Relaxed surfaces of CdOHCl (P63mc)

Miller indices refer to the conventional cell with roughly a = 3.7 Å, c = 10.2 Å. A slab's termination, or an adsorbate's site, needn't be the most stable one. Unless it was free, the lattice is the bulk crystal's, which may come from another functional.

A (10-10) slab (8 Cd, 8 Cl, 8 H and 8 O atoms), relaxed in r2SCAN+rVV10 with the first 10 atoms held:
32
Lattice="3.6738 0 0 0 10.0786 0 0 0 26.046" pbc="T T F"
Cd 0 0.017 11.432
Cl 0 3.354 11.432
Cd 1.837 5.057 12.493
Cl 1.837 8.393 12.493
O 0 0.797 13.553
H 0 1.766 13.553
O 0 5.836 13.553
H 0 6.805 13.553
Cd 1.837 0.017 14.614
Cl 1.837 3.354 14.614
H 0 1.491 6.779
O 0 0.641 7.235
O 0 6.033 7.29
H 0 6.994 7.406
Cd 1.837 0.36 8.301
Cl 1.837 3.247 8.314
Cd 0 4.972 9.137
Cl 0 8.528 9.356
H 1.837 6.735 10.301
O 1.837 5.771 10.403
H 1.837 1.844 10.536
O 1.837 0.875 10.552
Cd 0 4.99 15.572
Cl 0 8.431 15.776
H 1.837 6.881 16.109
O 1.837 5.976 16.456
H 1.837 1.835 16.749
O 1.837 0.871 16.856
Cd 0 10.039 17.771
Cl 0 4.161 18.511
Cd 1.837 6.013 18.649
Cl 1.837 8.649 19.144

A (10-10) slab (8 Cd, 8 Cl, 8 H and 8 O atoms), relaxed in r2SCAN+rVV10 with the first 10 atoms held:
32
Lattice="3.6738 0 0 0 10.0786 0 0 0 26.046" pbc="T T F"
Cd 0 0.017 11.432
Cl 0 3.354 11.432
Cd 1.837 5.057 12.493
Cl 1.837 8.393 12.493
O 0 0.797 13.553
H 0 1.766 13.553
O 0 5.836 13.553
H 0 6.805 13.553
Cd 1.837 0.017 14.614
Cl 1.837 3.354 14.614
H 0 1.503 6.781
O 0 0.648 7.229
O 0 6.028 7.306
H 0 6.989 7.422
Cd 1.837 0.363 8.3
Cl 1.837 3.243 8.307
Cd 0 4.959 9.147
Cl 0 8.533 9.346
H 1.837 6.732 10.291
O 1.837 5.768 10.394
O 1.837 0.876 10.547
H 1.837 1.845 10.539
Cd 0 4.993 15.582
Cl 0 8.419 15.749
H 1.837 6.885 16.159
O 1.837 5.969 16.477
H 1.837 1.81 16.789
O 1.837 0.843 16.863
Cd 0 9.994 17.771
Cl 0 4.06 18.438
Cd 1.837 5.924 18.676
Cl 1.837 8.607 19.127

A (10-11) slab (8 Cd, 8 Cl, 8 H and 8 O atoms), relaxed in r2SCAN+rVV10 with the first 12 atoms held:
32
Lattice="3.6738 0 0 1.8369 10.5688 0 0 0 26.5437" pbc="T T F"
O 1.837 9.413 11.477
Cd 1.837 3.226 11.748
H 1.837 10.337 11.769
Cd 3.674 8.351 12.254
Cl 1.837 6.408 12.752
O 3.674 3.65 12.994
Cl 1.837 0.964 13.258
H 3.674 4.574 13.286
O 3.674 8.455 14.511
Cd 3.674 2.268 14.782
H 3.674 9.379 14.803
Cd 1.837 7.393 15.288
Cl 1.837 3.922 7.066
H 1.837 0.551 8.199
O 3.674 10.18 8.41
Cd 3.674 4.304 8.754
Cd 1.837 9.413 9.181
Cl 3.674 7.386 9.68
O 1.837 4.679 10.091
Cl 3.674 1.968 10.219
H 1.837 5.605 10.368
Cl 3.674 5.466 15.903
O 1.837 2.83 15.961
H 1.837 3.789 16.083
Cl 3.674 0.146 16.65
O 1.837 7.664 17.567
H 1.837 8.632 17.65
Cd 1.837 1.773 17.935
Cd 3.674 6.493 18.277
O 3.674 2.148 18.99
H 3.674 2.946 19.529
Cl 1.837 5.172 19.476

A (20-21) slab (14 Cd, 14 Cl, 14 H and 14 O atoms), relaxed in r2SCAN+rVV10 with the first 24 atoms held:
56
Lattice="3.6738 0 0 1.8369 20.4067 0 0 0 26.4414" pbc="T T F"
O 1.837 15.224 11.243
Cd 3.674 9.311 11.384
H 1.837 16.181 11.395
Cd 1.837 4.168 11.646
Cl 3.674 12.607 11.904
O 1.837 20.202 12.029
H 3.674 0.752 12.18
Cl 1.837 7.464 12.166
O 3.674 4.773 12.815
H 3.674 5.73 12.966
Cd 3.674 19.266 12.955
Cd 1.837 14.123 13.217
Cl 1.837 2.156 13.475
O 3.674 9.75 13.601
Cl 1.837 17.419 13.737
H 3.674 10.708 13.752
O 3.674 14.728 14.386
Cd 1.837 8.815 14.527
H 3.674 15.685 14.537
Cd 3.674 3.672 14.788
Cl 1.837 12.111 15.047
O 3.674 19.706 15.172
H 1.837 0.256 15.323
Cl 3.674 6.968 15.309
Cl 1.837 4.213 6.897
H 3.674 11.807 7.436
O 3.674 10.859 7.606
Cd 1.837 10.036 8.326
Cd 3.674 4.8 8.53
Cl 1.837 13.771 8.489
H 1.837 0.976 8.565
O 1.837 0.063 8.874
Cl 3.674 8.08 8.933
O 1.837 5.379 9.789
Cd 1.837 19.863 9.781
H 1.837 6.329 9.967
Cd 3.674 14.631 10.056
Cl 3.674 2.698 10.278
Cl 3.674 17.876 10.541
O 1.837 10.302 10.602
H 1.837 11.243 10.825
O 1.837 4.322 15.903
H 1.837 5.284 15.999
Cd 1.837 18.702 16.04
Cd 3.674 13.761 16.38
H 1.837 10.295 16.748
Cl 3.674 1.628 16.784
O 1.837 9.326 16.765
Cl 3.674 17.292 17.212
O 1.837 14.092 17.454
Cd 3.674 8.205 17.582
Cd 1.837 3.294 17.929
H 1.837 14.93 17.93
O 3.674 3.869 18.893
Cl 1.837 7.016 18.894
H 3.674 4.724 19.335

A (10-12) slab (8 Cd, 8 Cl, 8 H and 8 O atoms), relaxed in r2SCAN+rVV10 with the first 9 atoms held:
32
Lattice="3.6738 0 0 0 11.9193 0 0 0 26.0868" pbc="T T F"
Cd 1.837 1.445 11.686
Cl 1.837 10.792 12.571
O 0 1.538 12.999
O 1.837 7.497 12.999
H 0 2.357 13.516
Cl 1.837 4.266 13.467
Cd 0 6.272 13.48
H 1.837 8.317 13.516
Cd 0 11.666 14.376
Cl 1.837 2.959 7.217
O 1.837 10.595 7.625
H 1.837 11.557 7.597
Cl 1.837 7.577 8.053
Cd 0 9.581 8.077
Cd 0 3.008 8.933
Cl 0 0.532 9.949
O 1.837 3.205 10.347
O 0 9.093 10.376
Cd 1.837 7.862 10.619
H 1.837 4.073 10.77
Cl 0 5.858 10.878
H 0 9.933 10.851
O 1.837 0.134 15.662
O 0 5.883 15.769
Cl 0 9.206 15.754
H 1.837 1.032 16.021
Cd 1.837 4.545 15.994
H 0 6.779 16.136
Cl 0 2.907 16.811
Cd 1.837 10.497 17.272
O 0 10.727 18.418
H 0 11.373 19.129
